Relaxed structures from a DFT study of the asymmetric 48.2° grain boundary (5 -7 1)/(-1 -1 1) (Σ15) in fluorite PtAl2

They can include metastable forms and reference structures, such as a clean host or a free molecule. Learned potentials proposed many of the starting structures, and made any amorphous part.

A form of the boundary (88 Al and 44 Pt atoms), relaxed in r2SCAN:
132
Lattice="7.2328 0 0.0073 3.6164 10.4396 0.0038 0.5524 5.4167 29.3196" pbc="T T T"
Al 4.238 4.397 0.133
Pt 6.629 3.545 0.387
Al 1.817 2.723 0.497
Al 6.644 1.047 0.869
Pt 1.809 0.196 1.007
Al 7.834 9.787 1.191
Al 5.42 8.135 1.524
Al 3.021 6.454 1.836
Pt 7.829 7.274 1.753
Pt 3.066 3.972 2.33
Al 7.81 4.789 2.274
Al 5.469 3.186 2.653
Al 3.019 1.45 2.86
Pt 5.417 0.629 3.045
Al 4.235 10.212 3.252
Al 9.036 8.57 3.587
Pt 4.197 7.68 3.72
Al 6.611 6.867 3.982
Al 4.17 5.188 4.319
Al 1.802 3.506 4.379
Pt 6.651 4.396 4.7
Al 6.592 1.775 4.9
Pt 1.836 1.061 5.119
Al 7.847 10.661 5.248
Al 5.391 8.918 5.594
Pt 7.809 8.214 5.805
Al 2.986 7.257 5.909
Pt 2.656 4.782 6.435
Al 3.352 2.384 6.624
Al 7.49 5.924 6.731
Al 7.922 3.126 6.824
Al 5.188 4.38 6.857
Pt 5.722 1.677 7.3
Al 9.241 9.51 7.299
Al 4.592 10.868 7.361
Pt 4.264 8.379 7.786
Al 6.844 8.226 8.389
Al 3.163 6.082 8.533
Pt 5.69 5.963 8.992
Al 3.343 1.693 9.127
Al 6.668 3.683 9.064
Pt 1.93 3.84 9.231
Al 10.299 10.383 9.489
Pt 9.211 8.146 9.558
Pt 5.56 10.177 9.683
Al 4.254 4.146 10.233
Al 8.031 6.005 10.215
Pt 5.491 1.922 10.291
Al 4.503 7.92 10.376
Al 7.889 10.016 10.637
Al 4.484 12.307 10.58
Al 2.03 3.857 11.934
Al 5.668 5.898 11.904
Al 9.275 7.969 12.083
Al 5.667 10.046 12.247
Al 9.365 12.009 12.637
Pt 4.472 3.74 12.746
Pt 8.023 5.881 12.774
Pt 4.45 7.925 12.919
Pt 4.573 12.189 13.092
Pt 8.094 9.968 13.185
Al 3.238 5.8 13.607
Al 6.885 3.875 13.685
Al 6.855 7.88 13.823
Al 3.345 9.975 13.973
Al 6.918 12.109 13.963
Al 8.086 5.882 15.346
Al 4.513 3.748 15.356
Al 4.577 7.977 15.496
Al 4.547 11.981 15.634
Al 8.193 10.057 15.712
Pt 3.338 5.888 16.134
Pt 6.859 3.667 16.227
Pt 6.982 7.932 16.4
Pt 3.408 9.976 16.545
Pt 6.96 12.117 16.573
Al 2.066 3.847 16.682
Al 5.764 5.811 17.072
Al 2.156 7.888 17.236
Al 5.764 9.959 17.415
Al 9.402 12 17.385
Al 6.947 3.55 18.739
Al 3.543 5.84 18.682
Al 6.928 7.936 18.943
Pt 5.94 13.935 19.028
Al 3.401 9.851 19.104
Al 7.177 11.711 19.085
Pt 5.871 5.68 19.636
Al 1.133 5.473 19.83
Pt 2.22 7.711 19.761
Pt 9.502 12.017 20.087
Al 8.089 14.164 20.192
Pt 5.741 9.894 20.327
Al 4.763 12.174 20.254
Al 8.269 9.775 20.786
Al 4.587 7.631 20.93
Pt 7.167 7.478 21.533
Al 6.839 4.988 21.957
Al 2.191 6.347 22.02
Pt 5.709 14.18 22.019
Al 6.243 11.477 22.462
Al 3.509 12.731 22.495
Al 3.942 9.933 22.588
Al 8.08 13.473 22.695
Pt 8.776 11.074 22.884
Al 8.445 8.6 23.41
Pt 3.622 7.643 23.514
Al 6.04 6.939 23.725
Al 3.584 5.195 24.071
Pt 9.596 14.796 24.2
Al 4.839 14.082 24.419
Pt 4.78 11.461 24.619
Al 9.629 12.351 24.94
Al 7.261 10.669 25
Al 4.82 8.99 25.337
Pt 7.234 8.176 25.599
Al 2.395 7.287 25.732
Al 7.196 5.645 26.067
Pt 6.014 15.227 26.274
Al 8.412 14.406 26.458
Al 5.962 12.671 26.666
Al 3.621 11.067 27.044
Pt 8.366 11.884 26.989
Al 8.41 9.403 27.483
Pt 3.603 8.583 27.566
Al 6.011 7.722 27.795
Al 3.597 6.069 28.128
Pt 9.622 15.66 28.312
Al 4.787 14.81 28.45
Al 9.614 13.134 28.822
Pt 4.802 12.312 28.932
Al 7.193 11.46 29.186

A form of the boundary (90 Al and 45 Pt atoms), relaxed in r2SCAN:
135
Lattice="7.2328 0 0.004 3.6164 10.4396 0.012 -2.8266 1.8028 30.0809" pbc="T T T"
Al 4.233 4.4 0.168
Al 1.805 2.715 0.545
Pt 4.209 1.907 0.709
Al 6.623 1.049 0.88
Al 7.864 9.824 1.145
Pt 3.025 8.97 1.324
Al 5.426 8.117 1.506
Al 3.026 6.474 1.864
Pt 5.42 5.622 2.076
Al 7.81 4.768 2.201
Al 5.397 3.126 2.621
Pt 0.588 2.286 2.764
Al 3.017 1.487 2.948
Al 4.197 10.223 3.222
Pt 6.66 9.396 3.314
Al 9.053 8.58 3.555
Pt 1.78 6.022 4.028
Al 6.617 6.865 3.965
Al 4.256 5.226 4.332
Al 1.761 3.542 4.67
Pt 4.19 2.757 4.897
Al 6.586 1.893 4.963
Al 7.837 10.663 5.233
Al 5.491 9.004 5.403
Pt 3.042 9.808 5.515
Al 3.015 7.27 5.723
Al 7.919 5.608 6.316
Pt 5.448 6.539 6.312
Pt 0.522 3.166 6.852
Al 5.306 4.032 6.854
Al 2.978 2.361 7.123
Al 0.567 0.783 7.289
Pt 6.525 10.125 7.355
Al 4.314 8.486 7.685
Al 8.951 9.602 7.654
Al 7.071 7.672 7.898
Pt 2.24 6.881 8.046
Al 1.426 4.223 8.908
Al 5.266 1.884 9.04
Al 5.117 6.085 8.974
Pt 3.918 3.923 9.298
Al 5.251 10.268 9.567
Pt 0.368 1.973 9.783
Pt 7.472 6.156 10.045
Pt 7.706 10.344 9.996
Pt 3.987 8.143 10.148
Al 8.81 8.204 10.119
Al 2.807 2.066 10.712
Al 6.307 4.03 10.654
Al 2.819 5.867 10.7
Al 2.846 10.432 10.905
Al 6.304 8.192 11.004
Al 0.377 2.027 12.375
Al 3.992 4.047 12.388
Al 7.61 6.156 12.548
Al 7.621 10.336 12.529
Al 4.014 8.273 12.667
Pt 6.348 4.071 13.232
Pt 2.768 2.006 13.265
Pt 2.824 6.13 13.271
Pt 2.817 10.383 13.427
Pt 6.444 8.25 13.483
Al 5.172 2.016 14.11
Al 1.537 4.067 14.079
Al 5.226 6.135 14.242
Al 5.246 10.365 14.226
Al 1.634 8.236 14.267
Al 6.405 4.035 15.814
Al 2.814 6.136 15.839
Al 2.793 1.906 15.855
Al 6.502 8.204 16.002
Al 2.868 10.255 15.971
Pt 1.595 4.021 16.598
Pt 5.223 1.888 16.654
Pt 5.215 6.141 16.81
Pt 1.692 8.201 16.849
Pt 5.272 10.265 16.816
Al 4.026 3.999 17.414
Al 0.429 6.115 17.533
Al 0.418 1.935 17.552
Al 4.047 8.224 17.692
Al 7.662 10.244 17.706
Al 1.735 4.079 19.076
Al 5.193 1.839 19.176
Al 5.22 6.404 19.381
Al 1.733 8.241 19.426
Al 5.233 10.205 19.369
Pt 4.052 4.128 19.933
Al -0.77 4.067 19.962
Pt 0.568 6.115 20.036
Pt 0.334 1.927 20.084
Pt 7.671 10.298 20.298
Al 2.788 2.003 20.514
Pt 4.121 8.348 20.782
Al 2.774 10.387 21.04
Al 2.922 6.186 21.107
Al 6.613 8.048 21.173
Pt 5.799 5.39 22.035
Al 0.969 4.6 22.183
Al -0.912 2.669 22.426
Al 3.725 3.785 22.396
Pt 1.514 2.146 22.726
Al 7.473 11.488 22.792
Al 5.062 9.91 22.958
Al 2.734 8.239 23.227
Pt 7.517 9.105 23.229
Pt 2.592 5.732 23.769
Al 0.121 6.663 23.765
Al 5.025 5.001 24.358
Pt 4.997 2.463 24.565
Al 2.549 3.267 24.678
Al 0.202 1.608 24.848
Al 1.453 10.378 25.118
Pt 3.849 9.514 25.184
Al 6.279 8.729 25.411
Al 3.783 7.045 25.749
Al 1.422 5.406 26.116
Pt 6.259 6.249 26.053
Al -1.014 3.691 26.526
Pt 1.38 2.876 26.767
Al 3.843 2.048 26.858
Al 5.022 10.784 27.133
Pt 7.451 9.986 27.316
Al 2.643 9.145 27.46
Al 0.229 7.504 27.88
Pt 2.62 6.649 28.005
Al 5.013 5.797 28.216
Al 2.613 4.154 28.574
Pt 5.014 3.301 28.757
Al 0.175 2.447 28.935
Al 1.416 11.222 29.2
Pt 3.831 10.365 29.371
Al 6.235 9.556 29.536
Al 3.807 7.871 29.913
Pt -1.018 7.023 30.081

A form of the boundary (94 Al and 47 Pt atoms), relaxed in r2SCAN:
141
Lattice="7.2328 0 0.0024 3.6164 10.4396 0.0128 1.5147 4.4018 31.8501" pbc="T T T"
Al 7.862 4.356 0.112
Pt 3.028 3.53 0.254
Al 5.452 2.702 0.444
Al 3.013 1.036 0.843
Pt 5.43 0.224 1.05
Al 4.225 9.833 1.215
Al 8.995 8.176 1.627
Pt 4.18 7.344 1.79
Al 6.587 6.496 1.913
Al 4.275 4.794 2.077
Pt 6.661 3.95 2.304
Al 1.836 3.121 2.499
Al 6.626 1.469 2.946
Pt 1.823 0.648 3.078
Al 7.833 10.294 3.309
Al 5.312 8.597 3.725
Pt 7.712 7.754 3.825
Al 2.932 7.025 3.987
Al 7.881 5.232 4.14
Pt 3.082 4.461 4.253
Al 5.482 3.603 4.517
Al 3.074 1.939 4.964
Pt 5.475 1.112 5.228
Al 4.347 10.761 5.292
Al 8.927 9.005 5.592
Al 4.429 5.716 5.886
Pt 4.114 8.233 5.994
Al 6.614 7.52 6.192
Pt 6.816 5.03 6.355
Al 2.098 4.172 6.464
Al 6.909 2.607 6.607
Pt 1.924 1.711 7.227
Al 9.878 10.591 7.518
Al 5.304 9.632 7.646
Al 4.299 2.2 8.163
Al 7.988 8.571 8.319
Al 4.358 6.539 8.358
Al 7.876 4.345 8.609
Pt 3.119 4.37 8.849
Pt 6.764 6.47 9.02
Pt 3.222 8.64 9.016
Pt 6.682 2.196 9.103
Pt 6.833 10.613 9.286
Al 5.463 4.319 9.897
Al 9.212 6.514 9.893
Al 1.927 2.248 9.951
Al 5.607 8.497 10.086
Al 9.169 10.585 10.137
Al 3.13 4.338 11.51
Al 6.773 6.4 11.561
Al 3.192 8.507 11.611
Al 6.781 2.235 11.673
Al 6.816 10.574 11.768
Pt 9.185 6.422 12.444
Pt 1.966 2.249 12.484
Pt 5.534 4.322 12.453
Pt 5.586 8.483 12.571
Pt 9.247 10.566 12.614
Al 7.969 4.339 13.301
Al 4.347 6.397 13.314
Al 4.381 2.24 13.365
Al 8.001 8.469 13.4
Al 4.417 10.583 13.419
Al 5.569 4.306 15.028
Al 9.177 6.392 15.025
Al 1.973 2.215 15.052
Al 5.6 8.5 15.11
Al 9.216 10.565 15.143
Pt 4.379 2.219 15.922
Pt 7.977 4.296 15.86
Pt 4.358 6.406 15.871
Pt 8.016 8.471 15.974
Pt 4.398 10.581 15.985
Al 3.159 4.312 16.702
Al 6.775 6.377 16.734
Al 3.197 8.485 16.82
Al 6.806 10.571 16.817
Al 10.402 12.662 16.793
Al 7.957 4.294 18.426
Al 4.374 6.408 18.445
Al 8.027 8.479 18.531
Al 4.405 10.537 18.543
Al 7.994 12.637 18.48
Pt 3.127 4.311 19.23
Pt 6.788 6.394 19.273
Pt 3.19 8.455 19.401
Pt 6.841 10.555 19.392
Pt 10.408 12.628 19.361
Al 5.558 4.303 20.076
Al 9.183 6.37 20.234
Al 5.593 12.642 20.171
Al 5.602 8.477 20.284
Al 9.245 10.539 20.334
Al 3.205 4.292 21.707
Al 6.768 6.38 21.758
Al 6.911 10.558 21.948
Al 10.447 12.629 21.894
Al 3.162 8.362 21.952
Pt 5.542 4.264 22.559
Pt 5.693 12.68 22.742
Pt 9.152 6.237 22.828
Pt 5.611 8.407 22.824
Pt 9.256 10.507 22.995
Al 4.499 10.532 23.235
Al 4.387 6.306 23.525
Al 8.016 8.338 23.487
Al 8.076 12.677 23.682
Al 7.07 5.245 24.199
Al 2.496 4.286 24.327
Pt 10.45 13.166 24.617
Al 5.466 12.27 25.238
Al 10.277 10.705 25.381
Pt 5.559 9.847 25.49
Al 5.761 7.357 25.653
Pt 8.261 6.644 25.851
Al 7.945 9.161 25.959
Al 3.448 5.872 26.253
Al 8.027 4.116 26.553
Pt 6.899 13.764 26.617
Al 9.3 12.938 26.881
Al 6.893 11.274 27.327
Pt 9.293 10.416 27.591
Al 4.493 9.645 27.705
Al 9.442 7.852 27.857
Pt 4.663 7.123 28.019
Al 7.063 6.28 28.119
Al 4.542 4.583 28.536
Pt 10.552 14.228 28.766
Al 5.749 13.408 28.899
Al 10.539 11.756 29.346
Pt 5.713 10.927 29.541
Al 8.1 10.082 29.768
Al 5.788 8.381 29.932
Pt 8.194 7.533 30.054
Al 3.38 6.701 30.218
Al 8.15 5.044 30.63
Pt 6.944 14.653 30.795
Al 9.362 13.84 31.002
Al 6.923 12.175 31.401
Pt 9.347 11.347 31.591
Al 4.513 10.521 31.733
